Relaxed structures from a DFT study of an interstitial O2 molecule in amorphous In-Ga-Zn oxide (In:Ga:Zn = 3:1:2)

They can include metastable forms and reference structures, such as a clean host or a free molecule. Learned potentials proposed many of the starting structures, and made any amorphous part.

A periodic cell (Ga12In36O98Zn24, net moment 2 μB), relaxed in r2SCAN:
170
Lattice="12.8724 0 0 0 12.8724 0 0 0 12.8724" pbc="T T T"
O 0.669 3.047 0.137
O 8.305 9.385 0.081
O 4.624 2.25 0.268
O 8.882 5.129 0.256
Zn 8.052 11.337 0.42
In 11.589 11.877 0.421
In 2.484 11.962 0.377
In 1.742 7.581 0.459
O 3.844 10.496 0.574
Zn 2.352 2.086 0.674
Ga 11.88 2.458 0.924
O 11.894 5.024 1.115
Ga 7.153 5.314 1.144
In 5.783 0.827 1.21
Zn 8.487 2.427 1.267
O 7.465 7.112 1.347
Ga 11.909 8.637 1.385
O 12.233 0.672 1.45
Ga 4.958 7.449 1.48
In 4.641 3.935 1.641
Ga 0.858 4.538 1.559
O 10.377 7.628 1.588
Zn 10.129 4.961 1.799
O 3.182 7.286 1.835
O 2.594 3.701 1.912
O 2.333 0.542 2.003
O 10.23 2.888 2.019
O 7.107 3.694 1.958
O 11.584 10.344 2.021
In 7.561 9.054 2.092
O 7.244 11.07 2.107
O 0.708 8.467 2.178
O 7.517 1.112 2.35
O 5.449 5.786 2.258
Zn 4.621 10.579 2.294
O 9.741 12.112 2.323
O 5.548 8.809 2.598
O 12.791 2.936 2.672
O 5.038 12.452 2.756
O 10.05 0.262 2.899
O 4.974 2.369 3.054
O 1.124 5.553 3.186
In 0.541 0.873 3.32
O 9.148 5.483 3.34
In 2.194 8.031 3.54
Ga 11.153 2.916 3.627
In 3.661 0.891 3.678
In 9.829 7.385 3.688
O 3.35 9.923 3.672
In 7.089 12.39 3.7
In 6.92 2.725 3.8
O 8.715 9.103 3.832
Zn 2.334 4.004 4.064
In 12.368 10.032 4.071
O 0.787 11.79 4.094
Zn 5.589 5.87 4.239
O 11.705 7.819 4.358
O 2.099 2 4.615
O 11.641 1.439 4.697
In 5.018 8.962 4.728
O 8.937 2.659 4.761
O 4.06 4.695 4.759
In 12.75 5.925 4.804
O 11.266 4.274 4.922
O 3.637 7.334 4.851
O 6.371 10.675 4.917
O 8.808 11.936 4.918
O 6.799 4.406 5.141
O 6.4 7.428 5.073
O 1.085 9.037 5.137
O 6.709 1.02 5.19
Ga 8.182 10.245 5.156
Zn 10.59 12.681 5.25
In 8.942 4.744 5.317
In 2.332 10.868 5.283
O 3.592 12.656 5.522
O 1.64 5.07 5.816
O 9.305 6.8 5.804
O 11.488 11.058 5.794
Ga 8.185 1.576 6.135
Zn 5.18 3.842 6.125
Ga 3.225 6.016 6.072
Zn 5.205 11.702 6.226
O 4.106 10.054 6.37
In 11.063 2.68 6.47
O 9.836 0.967 6.732
In 2.716 1.411 6.709
In 7.581 7.492 6.739
O 12.638 6.573 6.835
Zn 10.811 7.174 6.921
O 8.422 9.595 6.869
O 4.636 2.296 7.025
In 0.703 8.51 7.235
Zn 10.239 10.338 7.197
O 0.5 0.876 7.332
O 9.476 3.992 7.277
O 4.471 5.341 7.345
O 1.484 10.648 7.284
O 2.6 7.412 7.478
Zn 0.926 5.114 7.657
Zn 4.163 8.666 7.668
O 11.43 8.913 7.688
O 7.519 2.156 7.801
O 12.362 3.686 7.76
In 12.705 11.821 7.806
O 6.195 11.995 7.841
O 2.175 3.047 7.964
O 6.117 8.366 8.016
O 7.397 5.804 8.109
In 5.704 1.129 8.346
Ga 0.568 2.319 8.471
Ga 7.682 3.916 8.528
O 10.741 11.791 8.456
O 3.36 0.354 8.569
Zn 9.57 0.722 8.633
Zn 5.632 6.435 8.614
In 7.095 10.277 8.621
O 10.239 6.537 8.705
In 3.741 4.214 8.994
In 2.854 11.235 8.984
In 10.775 4.452 9.054
O 10.667 2.201 9.261
O 1.82 5.293 9.424
O 3.511 9.27 9.388
O 5.959 3.763 9.455
O 0.474 8.224 9.476
In 2.448 7.315 9.719
In 11.043 8.251 9.707
O 8.814 9.667 9.719
O 0.877 11.444 9.738
Zn 8.598 6.354 9.79
O 8.479 12.715 9.912
O 8.824 4.34 9.996
O 4.364 6.302 10.034
O 0.458 2.073 10.277
O 5.416 1.115 10.409
Zn 3.365 1.177 10.462
In 10.039 11.364 10.471
O 12.154 4.661 10.637
O 6.101 10.268 10.56
Ga 11.505 1.812 10.825
O 3.331 3.195 10.778
O 11.353 9.872 10.972
O 3.641 11.573 10.968
Zn 5.537 12.117 11.05
In 1.296 3.985 11.144
O 7.481 7.156 11.087
In 0.549 9.705 11.089
Zn 0.754 12.869 11.056
O 11.693 0.023 11.228
Zn 7.522 9.124 11.193
O 10.365 6.97 11.295
In 5.708 3.034 11.439
Zn 5.656 6.445 11.498
In 4.222 9.56 11.52
Zn 8.147 0.645 11.584
O 2.318 8.526 11.582
Zn 9.147 3.72 11.796
O 2.253 0.774 12.029
In 12.016 6.038 12.183
O 7.742 2.38 12.259
O 10.731 2.591 12.28
O 9.601 12.071 12.492
O 5.83 4.843 12.64
O 5.092 7.947 12.588
O 12.637 8.078 12.612
O 0.646 11.188 12.629
O 6.653 12.56 12.565
O 1.305 5.606 12.706
In 9.009 7.335 12.791

A periodic cell (Ga12In36O98Zn24, net moment 2 μB), relaxed in HSE06:
170
Lattice="12.8724 0 0 0 12.8724 0 0 0 12.8724" pbc="T T T"
O 0.643 3.041 0.131
O 8.276 9.362 0.081
O 4.684 2.235 0.268
O 8.876 5.129 0.257
In 1.737 7.549 0.449
Zn 8.064 11.313 0.415
In 11.612 11.861 0.424
In 2.481 11.964 0.378
O 3.858 10.53 0.57
Zn 2.324 2.077 0.675
Ga 11.874 2.424 0.928
O 11.897 5.05 1.13
Ga 7.143 5.312 1.134
In 5.81 0.799 1.196
Zn 8.481 2.449 1.285
O 7.453 7.106 1.343
Ga 11.917 8.615 1.4
O 12.236 0.646 1.459
Ga 4.952 7.445 1.477
In 4.648 3.914 1.631
Ga 0.85 4.516 1.55
O 10.363 7.644 1.589
Zn 10.123 4.96 1.799
O 3.177 7.32 1.83
O 2.607 3.691 1.86
O 2.334 0.528 2.007
O 10.241 2.894 2.023
O 7.112 3.71 1.981
O 11.628 10.325 2.04
In 7.547 9.049 2.088
O 7.263 11.068 2.114
O 5.428 5.775 2.243
O 0.711 8.383 2.163
Zn 4.634 10.592 2.292
O 7.507 1.12 2.351
O 9.788 12.121 2.35
O 5.542 8.806 2.596
O 12.797 2.898 2.658
O 5.054 12.473 2.75
O 9.999 0.307 2.854
O 4.963 2.393 3.082
O 1.111 5.468 3.192
In 0.548 0.865 3.326
O 9.17 5.5 3.356
In 2.214 8.106 3.522
Ga 11.177 2.92 3.621
In 3.667 0.898 3.669
In 9.839 7.392 3.689
O 3.357 9.956 3.674
In 7.103 12.391 3.699
In 6.91 2.72 3.805
O 8.674 9.063 3.833
Zn 2.329 4.005 4.068
In 12.354 10.059 4.093
O 0.782 11.801 4.111
Zn 5.597 5.851 4.227
O 11.711 7.812 4.342
O 2.105 1.991 4.607
O 11.628 1.445 4.703
In 5.013 8.965 4.723
O 8.925 2.689 4.769
O 4.046 4.725 4.77
In 12.761 5.929 4.787
O 11.287 4.279 4.901
O 3.594 7.374 4.86
O 6.371 10.675 4.907
O 8.827 11.905 4.874
O 6.788 4.396 5.143
O 6.358 7.42 5.097
O 1.075 9.071 5.121
Ga 8.178 10.236 5.144
O 6.749 1.017 5.182
In 8.926 4.757 5.312
In 2.329 10.883 5.29
Zn 10.573 12.688 5.291
O 3.584 12.658 5.505
O 1.636 5.087 5.825
O 9.289 6.802 5.816
O 11.478 11.055 5.801
Zn 5.148 3.846 6.133
Ga 3.218 6.029 6.062
Ga 8.176 1.64 6.157
Zn 5.205 11.702 6.213
In 11.05 2.714 6.441
O 4.104 10.058 6.351
O 9.819 1.001 6.738
In 2.725 1.403 6.708
In 7.566 7.503 6.729
O 12.64 6.585 6.81
Zn 10.805 7.152 6.93
O 8.415 9.594 6.857
O 4.653 2.238 6.962
In 0.702 8.51 7.215
Zn 10.245 10.315 7.22
O 9.5 4.003 7.256
O 1.483 10.641 7.29
O 0.545 0.853 7.355
O 4.442 5.336 7.359
O 2.587 7.426 7.484
Zn 0.911 5.123 7.652
Zn 4.141 8.693 7.667
O 11.439 8.891 7.696
O 7.473 2.212 7.798
O 12.366 3.665 7.752
In 12.724 11.817 7.823
O 6.185 11.994 7.842
O 2.204 3.037 7.972
O 6.105 8.372 8.001
O 7.397 5.818 8.113
In 5.687 1.124 8.333
Ga 0.589 2.319 8.462
O 10.768 11.787 8.458
O 3.365 0.344 8.572
Zn 9.633 0.709 8.637
Ga 7.641 3.941 8.557
Zn 5.621 6.442 8.597
In 7.064 10.273 8.616
O 10.274 6.513 8.725
In 3.714 4.258 9.036
In 2.851 11.243 9.005
In 10.773 4.422 9.052
O 10.674 2.212 9.287
O 1.803 5.309 9.43
O 3.496 9.283 9.393
O 5.933 3.796 9.488
O 0.488 8.223 9.476
In 2.447 7.327 9.712
In 11.13 8.19 9.708
O 8.765 9.715 9.71
O 0.886 11.434 9.747
Zn 8.622 6.354 9.799
O 8.537 12.739 9.929
O 8.822 4.337 9.989
O 4.355 6.319 10.028
O 0.462 2.08 10.266
O 5.42 1.125 10.392
Zn 3.369 1.204 10.462
In 10.039 11.338 10.468
O 12.141 4.669 10.642
O 6.073 10.257 10.557
Ga 11.521 1.809 10.836
O 3.297 3.211 10.789
O 11.368 9.851 10.911
O 3.642 11.569 10.974
Zn 5.536 12.117 11.045
In 1.272 3.989 11.144
O 7.486 7.152 11.086
In 0.552 9.7 11.097
Zn 0.758 12.866 11.057
O 11.707 0.026 11.241
Zn 7.51 9.119 11.179
O 10.367 6.977 11.311
In 5.738 3.024 11.448
Zn 5.654 6.446 11.5
In 4.21 9.564 11.529
Zn 8.178 0.641 11.597
O 2.311 8.522 11.587
Zn 9.157 3.72 11.794
O 2.26 0.766 12.033
In 12.004 6.03 12.197
O 7.757 2.381 12.263
O 10.735 2.579 12.286
O 9.643 12.01 12.502
O 5.833 4.832 12.635
O 5.072 7.943 12.585
O 12.632 8.071 12.611
O 0.654 11.176 12.632
O 6.677 12.551 12.552
O 1.291 5.593 12.7
In 9 7.335 12.796

A periodic cell (Ga12In36O98Zn24, charge -1, net moment 1 μB), relaxed in r2SCAN:
170
Lattice="12.8724 0 0 0 12.8724 0 0 0 12.8724" pbc="T T T"
O 0.711 3.012 0.084
O 8.4 9.384 0.103
O 4.665 2.225 0.231
O 8.903 5.101 0.208
In 1.79 7.521 0.443
Zn 8.162 11.343 0.517
O 3.719 10.476 0.567
Zn 2.355 2.043 0.681
In 2.306 11.903 0.657
In 11.461 11.818 0.768
Ga 11.893 2.448 0.856
O 11.896 4.902 1
In 5.791 0.733 1.078
Ga 7.179 5.29 1.1
Zn 8.468 2.399 1.249
O 7.539 7.082 1.349
O 12.363 0.68 1.361
Ga 11.943 8.498 1.392
Ga 0.86 4.47 1.525
Ga 4.921 7.405 1.466
In 4.668 3.907 1.591
O 10.442 7.449 1.558
Zn 10.159 4.96 1.753
O 10.224 2.824 1.946
O 2.616 3.667 1.865
O 7.109 3.676 1.932
O 3.167 7.216 1.873
O 6.812 10.987 1.919
In 7.482 9.041 2.046
O 2.274 0.548 2.121
O 0.758 8.428 2.146
O 11.514 10.149 2.061
O 5.475 5.76 2.201
Zn 4.714 10.58 2.201
O 7.465 1.074 2.291
O 9.138 11.7 2.513
O 12.767 2.92 2.633
O 5.492 8.724 2.614
O 10.232 12.41 2.715
O 4.941 12.53 2.678
O 4.926 2.484 3.113
O 1.082 5.454 3.146
O 9.172 5.431 3.306
In 0.514 0.889 3.368
In 2.243 8.166 3.532
Ga 11.108 2.872 3.571
In 9.765 7.375 3.646
In 6.996 12.332 3.592
In 3.688 0.965 3.716
O 3.362 10.036 3.666
In 6.9 2.688 3.78
O 8.662 9.124 3.756
Zn 2.351 4.029 4.042
In 12.237 9.921 4.085
Zn 5.633 5.87 4.182
O 0.589 11.767 4.201
O 11.688 7.718 4.281
O 11.62 1.39 4.608
O 2.088 2.032 4.645
O 8.895 2.544 4.719
O 4.067 4.772 4.73
In 5.064 9.024 4.729
In 12.745 5.874 4.775
O 11.233 4.2 4.901
O 3.62 7.443 4.874
O 6.479 10.665 4.892
Zn 10.524 12.654 4.93
O 6.385 7.42 5.044
O 6.507 1.017 5.127
O 6.805 4.408 5.09
O 1.04 9.084 5.144
Ga 8.479 10.396 5.104
O 8.559 12.285 5.094
O 10.636 10.7 5.237
In 8.938 4.672 5.267
In 2.272 10.921 5.31
O 3.582 12.68 5.524
O 9.31 6.766 5.744
O 1.665 5.111 5.776
Ga 8.19 1.219 5.964
Ga 3.245 6.063 6.035
Zn 5.189 3.873 6.074
Zn 5.274 11.736 6.165
O 4.1 10.119 6.384
In 11.03 2.627 6.462
O 9.927 0.902 6.693
In 2.728 1.419 6.729
In 7.606 7.517 6.671
O 12.653 6.565 6.805
Zn 10.824 7.166 6.847
O 8.438 9.615 6.813
O 4.616 2.415 7.121
O 9.444 4 7.246
Zn 10.31 10.333 7.169
O 4.478 5.368 7.313
In 0.725 8.518 7.256
O 1.421 10.714 7.344
O 0.526 0.878 7.392
O 2.616 7.438 7.47
Zn 0.972 5.125 7.626
Zn 4.194 8.67 7.634
O 11.476 8.893 7.61
O 7.632 2.003 7.719
O 12.36 3.719 7.672
O 6.207 11.99 7.839
O 2.151 3.106 7.876
O 6.138 8.361 7.962
O 7.421 5.805 8.056
In 5.755 1.16 8.318
In 12.827 11.957 8.275
Ga 0.568 2.387 8.439
Ga 7.765 3.863 8.419
O 10.815 11.73 8.37
O 3.39 0.366 8.544
Zn 9.436 0.864 8.568
Zn 5.66 6.416 8.572
O 10.23 6.564 8.648
In 7.149 10.244 8.55
In 3.8 4.111 8.896
In 2.994 11.218 8.935
In 10.803 4.499 8.993
O 10.684 2.265 9.149
O 6.049 3.69 9.355
O 1.897 5.275 9.395
O 3.571 9.244 9.387
O 0.508 8.201 9.479
In 11.053 8.254 9.65
Zn 8.574 6.336 9.73
In 2.505 7.298 9.707
O 8.892 9.681 9.675
O 8.855 4.334 9.943
O 1.11 11.393 9.943
O 8.565 12.742 9.917
O 4.427 6.295 10.019
O 0.519 2.129 10.242
O 5.501 1.105 10.386
In 10.133 11.405 10.429
O 6.194 10.206 10.518
Zn 3.453 1.001 10.551
O 12.204 4.656 10.557
Ga 11.556 1.836 10.69
O 3.406 3.114 10.711
O 11.751 0.021 10.8
O 3.865 11.631 10.845
O 11.411 9.864 10.882
Zn 5.769 12.092 10.924
In 1.376 3.969 11.102
O 7.535 7.179 11.077
Zn 7.657 9.161 11.181
In 0.57 9.651 11.159
O 10.407 6.965 11.256
Zn 0.719 12.804 11.291
In 5.747 3.029 11.376
Zn 5.699 6.49 11.478
In 4.255 9.618 11.51
Zn 8.303 0.66 11.614
O 2.363 8.516 11.589
Zn 9.191 3.701 11.743
O 2.298 0.644 12.136
In 12.049 5.998 12.115
O 7.781 2.387 12.227
O 10.765 2.519 12.185
O 9.715 12.084 12.495
O 6.806 12.535 12.499
O 5.861 4.839 12.58
O 5.101 7.969 12.598
O 12.673 8.024 12.6
O 1.336 5.571 12.664
O 0.505 11.184 12.739
In 9.052 7.308 12.765

A periodic cell (Ga12In36O98Zn24, charge -1, net moment 1 μB), relaxed in HSE06:
170
Lattice="12.8724 0 0 0 12.8724 0 0 0 12.8724" pbc="T T T"
O 0.664 3.022 0.085
O 8.368 9.365 0.107
O 4.739 2.22 0.22
O 8.9 5.104 0.209
In 1.783 7.504 0.436
Zn 8.171 11.317 0.513
O 3.724 10.486 0.571
In 2.327 11.912 0.626
Zn 2.29 2.034 0.692
In 11.478 11.798 0.766
Ga 11.881 2.407 0.867
O 11.902 4.976 1.044
In 5.82 0.717 1.068
Ga 7.165 5.282 1.081
Zn 8.467 2.41 1.262
O 7.502 7.076 1.328
O 12.359 0.654 1.372
Ga 11.944 8.482 1.409
Ga 0.844 4.46 1.529
Ga 4.923 7.397 1.457
In 4.664 3.878 1.577
O 10.405 7.496 1.567
O 2.617 3.657 1.813
Zn 10.145 4.957 1.756
O 7.117 3.686 1.947
O 3.167 7.253 1.861
O 6.828 10.977 1.937
O 10.234 2.832 1.953
O 2.269 0.526 2.117
In 7.482 9.028 2.055
O 11.578 10.15 2.071
O 5.447 5.738 2.179
O 0.752 8.343 2.151
Zn 4.731 10.585 2.197
O 7.464 1.079 2.294
O 9.155 11.709 2.512
O 12.765 2.889 2.623
O 5.496 8.714 2.607
O 10.243 12.382 2.717
O 4.956 12.546 2.663
O 4.912 2.5 3.132
O 1.081 5.387 3.167
O 9.189 5.45 3.326
In 0.518 0.874 3.38
In 2.258 8.205 3.515
Ga 11.124 2.867 3.574
In 7.009 12.334 3.589
In 3.69 0.959 3.702
In 9.779 7.382 3.662
O 3.368 10.047 3.662
In 6.888 2.687 3.78
O 8.651 9.107 3.764
Zn 2.348 4.015 4.058
In 12.239 9.933 4.101
Zn 5.636 5.849 4.165
O 0.594 11.772 4.223
O 11.698 7.708 4.276
O 11.622 1.389 4.615
O 2.096 2.015 4.636
O 8.891 2.561 4.718
O 4.057 4.788 4.739
In 5.062 9.02 4.716
In 12.754 5.874 4.768
O 11.243 4.197 4.895
O 3.589 7.466 4.883
O 6.48 10.665 4.878
Zn 10.527 12.65 4.954
O 6.539 1.012 5.101
O 6.799 4.396 5.09
O 6.354 7.41 5.053
O 1.038 9.101 5.135
Ga 8.473 10.392 5.103
O 8.567 12.277 5.093
O 10.643 10.689 5.245
In 8.923 4.677 5.262
In 2.28 10.921 5.311
O 3.577 12.675 5.506
O 1.663 5.12 5.789
O 9.296 6.765 5.757
Ga 8.2 1.233 5.952
Ga 3.241 6.069 6.027
Zn 5.161 3.87 6.082
Zn 5.275 11.729 6.157
O 4.111 10.11 6.35
In 11.015 2.653 6.452
O 9.924 0.93 6.7
In 2.752 1.407 6.733
In 7.592 7.53 6.655
O 12.653 6.569 6.787
O 8.425 9.61 6.806
Zn 10.818 7.145 6.862
O 4.653 2.33 7.036
O 9.446 4.014 7.238
In 0.724 8.516 7.239
Zn 10.307 10.303 7.182
O 4.454 5.356 7.324
O 1.44 10.7 7.345
O 0.58 0.871 7.408
O 2.605 7.448 7.48
Zn 0.959 5.134 7.625
Zn 4.172 8.7 7.632
O 11.483 8.868 7.617
O 7.631 2.017 7.723
O 12.364 3.697 7.677
O 6.2 11.993 7.84
O 2.2 3.103 7.891
O 6.128 8.367 7.947
O 7.422 5.818 8.053
In 12.854 11.949 8.244
In 5.755 1.164 8.316
Ga 0.608 2.392 8.431
Ga 7.758 3.882 8.421
O 10.863 11.707 8.351
Zn 5.652 6.431 8.543
In 7.126 10.248 8.55
O 3.383 0.356 8.561
Zn 9.391 0.943 8.574
O 10.263 6.546 8.674
In 3.773 4.187 8.961
In 10.805 4.484 9.004
In 2.982 11.23 8.981
O 10.667 2.296 9.178
O 6.035 3.688 9.356
O 1.871 5.298 9.408
O 3.558 9.257 9.392
O 0.514 8.205 9.479
Zn 8.586 6.34 9.728
In 2.498 7.317 9.703
In 11.125 8.213 9.656
O 8.854 9.74 9.664
O 8.849 4.34 9.938
O 1.093 11.386 9.937
O 8.61 12.769 9.926
O 4.417 6.293 10
O 0.509 2.156 10.232
O 5.493 1.11 10.374
In 10.154 11.411 10.393
Zn 3.444 1.06 10.546
O 6.166 10.202 10.516
O 12.187 4.68 10.575
Ga 11.56 1.842 10.692
O 3.369 3.144 10.728
O 11.747 0.035 10.812
O 11.416 9.857 10.841
O 3.848 11.619 10.882
Zn 5.75 12.093 10.934
In 1.343 3.983 11.11
O 7.538 7.186 11.067
Zn 7.652 9.17 11.165
In 0.564 9.653 11.167
O 10.411 6.986 11.28
Zn 0.713 12.792 11.286
In 5.797 3.015 11.375
Zn 5.701 6.487 11.469
In 4.246 9.612 11.521
Zn 8.345 0.635 11.643
O 2.349 8.515 11.589
Zn 9.198 3.703 11.74
O 2.289 0.657 12.132
In 12.036 6.006 12.139
O 7.805 2.377 12.225
O 10.769 2.515 12.192
O 9.743 12.04 12.495
O 6.821 12.521 12.495
O 5.878 4.828 12.556
O 5.072 7.952 12.585
O 12.67 8.031 12.607
O 1.321 5.568 12.663
O 0.522 11.186 12.732
In 9.035 7.31 12.768

A periodic cell (Ga12In36O96Zn24), relaxed in r2SCAN:
168
Lattice="12.8724 0 0 0 12.8724 0 0 0 12.8724" pbc="T T T"
O 0.67 3.025 0.135
O 8.3 9.372 0.073
O 4.638 2.256 0.223
O 8.877 5.118 0.242
In 2.506 11.942 0.346
In 11.561 11.873 0.434
In 1.745 7.599 0.478
Zn 8.155 11.326 0.451
O 3.733 10.374 0.57
Zn 2.348 2.07 0.689
Ga 11.857 2.455 0.923
O 11.89 5 1.093
Ga 7.144 5.311 1.115
In 5.806 0.846 1.155
Zn 8.47 2.426 1.24
O 7.461 7.107 1.353
Ga 11.862 8.649 1.351
O 12.139 0.662 1.486
Ga 4.957 7.47 1.476
In 4.65 3.914 1.616
Ga 0.845 4.514 1.565
O 10.363 7.603 1.587
Zn 10.13 4.952 1.789
O 2.599 3.676 1.907
O 7.071 3.693 1.94
O 3.173 7.353 1.86
O 2.301 0.497 2
O 10.198 2.866 1.988
O 11.454 10.348 1.952
In 7.595 9.051 2.116
O 5.421 5.788 2.218
O 0.65 8.563 2.235
O 7.612 11.08 2.214
O 7.529 1.105 2.322
Zn 4.482 10.533 2.285
O 5.557 8.861 2.566
O 5.025 12.391 2.64
O 12.748 2.924 2.673
O 4.979 2.311 2.997
O 1.133 5.543 3.172
In 0.512 0.841 3.314
O 9.168 5.443 3.347
In 3.662 0.852 3.643
Ga 11.064 2.827 3.621
In 2.154 8.016 3.576
In 6.995 12.391 3.645
In 9.83 7.358 3.704
O 3.317 9.913 3.713
In 6.924 2.705 3.784
O 8.691 9.058 3.898
Zn 2.352 3.974 4.049
In 12.349 9.933 3.969
Zn 5.602 5.852 4.204
O 0.688 11.762 4.17
O 11.732 7.686 4.339
O 11.62 1.331 4.614
O 2.11 1.973 4.599
O 8.969 2.562 4.716
O 4.083 4.674 4.724
In 5.042 8.982 4.723
In 12.741 5.833 4.804
O 3.641 7.342 4.848
O 11.26 4.173 4.939
O 6.435 10.681 4.916
O 6.384 7.409 5.036
O 8.701 12.222 4.969
O 6.609 1.033 5.143
O 6.819 4.384 5.108
Ga 8.342 10.385 5.114
Zn 10.661 12.6 5.142
O 1.056 9.035 5.166
In 8.954 4.675 5.311
O 10.938 10.731 5.313
In 2.287 10.866 5.317
O 3.598 12.637 5.491
O 1.665 5.041 5.797
O 9.32 6.746 5.802
Ga 8.271 1.246 5.953
Ga 3.243 6.001 6.042
Zn 5.204 3.823 6.097
Zn 5.233 11.701 6.21
O 4.106 10.065 6.377
In 11.079 2.619 6.495
O 9.949 0.89 6.737
In 2.753 1.401 6.693
In 7.61 7.534 6.664
O 12.658 6.529 6.837
O 8.436 9.652 6.83
Zn 10.83 7.129 6.91
O 4.662 2.294 7.032
Zn 10.327 10.299 7.134
In 0.703 8.488 7.248
O 0.509 0.901 7.343
O 9.479 3.979 7.281
O 4.49 5.328 7.306
O 1.454 10.672 7.326
O 2.612 7.399 7.475
Zn 0.958 5.112 7.649
Zn 4.181 8.645 7.644
O 7.671 2.011 7.729
O 12.376 3.69 7.746
O 11.456 8.863 7.664
O 6.202 12.004 7.839
O 2.209 3.057 7.926
O 7.417 5.788 8.048
O 6.145 8.363 7.966
In 12.824 11.914 8.086
In 5.793 1.171 8.338
Ga 7.764 3.87 8.432
O 10.835 11.708 8.383
Ga 0.61 2.357 8.466
Zn 5.665 6.433 8.548
O 3.343 0.347 8.564
Zn 9.351 0.951 8.611
In 7.141 10.274 8.568
O 10.242 6.542 8.711
In 3.777 4.201 8.956
In 2.954 11.219 8.991
In 10.805 4.478 9.052
O 10.667 2.237 9.237
O 6.029 3.632 9.345
O 1.851 5.277 9.422
O 3.555 9.248 9.382
O 0.493 8.229 9.481
Zn 8.562 6.334 9.726
In 2.466 7.3 9.711
In 11.009 8.283 9.7
O 8.87 9.672 9.692
O 1.015 11.449 9.851
O 8.508 12.73 9.899
O 8.833 4.329 9.966
O 4.411 6.274 9.984
O 0.482 2.092 10.267
O 5.449 1.082 10.398
Zn 3.407 1.164 10.447
In 10.093 11.412 10.394
O 6.14 10.246 10.511
O 12.186 4.663 10.632
O 3.377 3.188 10.743
Ga 11.517 1.832 10.789
O 11.381 9.904 10.954
O 3.714 11.561 10.994
Zn 5.621 12.092 11.024
Zn 0.768 0.027 11.134
O 11.713 0.034 11.142
O 7.505 7.162 11.058
In 0.568 9.686 11.114
In 1.33 3.988 11.152
Zn 7.58 9.142 11.162
O 10.399 6.998 11.31
In 5.739 3.025 11.389
Zn 5.681 6.445 11.464
In 4.253 9.535 11.505
Zn 8.202 0.609 11.62
O 2.336 8.496 11.573
Zn 9.148 3.716 11.77
O 2.303 0.78 12.034
O 7.747 2.362 12.234
In 12.031 6.035 12.177
O 10.738 2.587 12.252
O 9.63 12.11 12.455
O 5.855 4.832 12.587
O 5.089 7.917 12.574
O 12.663 8.082 12.628
O 0.632 11.211 12.641
O 6.696 12.5 12.585
O 1.317 5.607 12.723
In 8.999 7.322 12.777
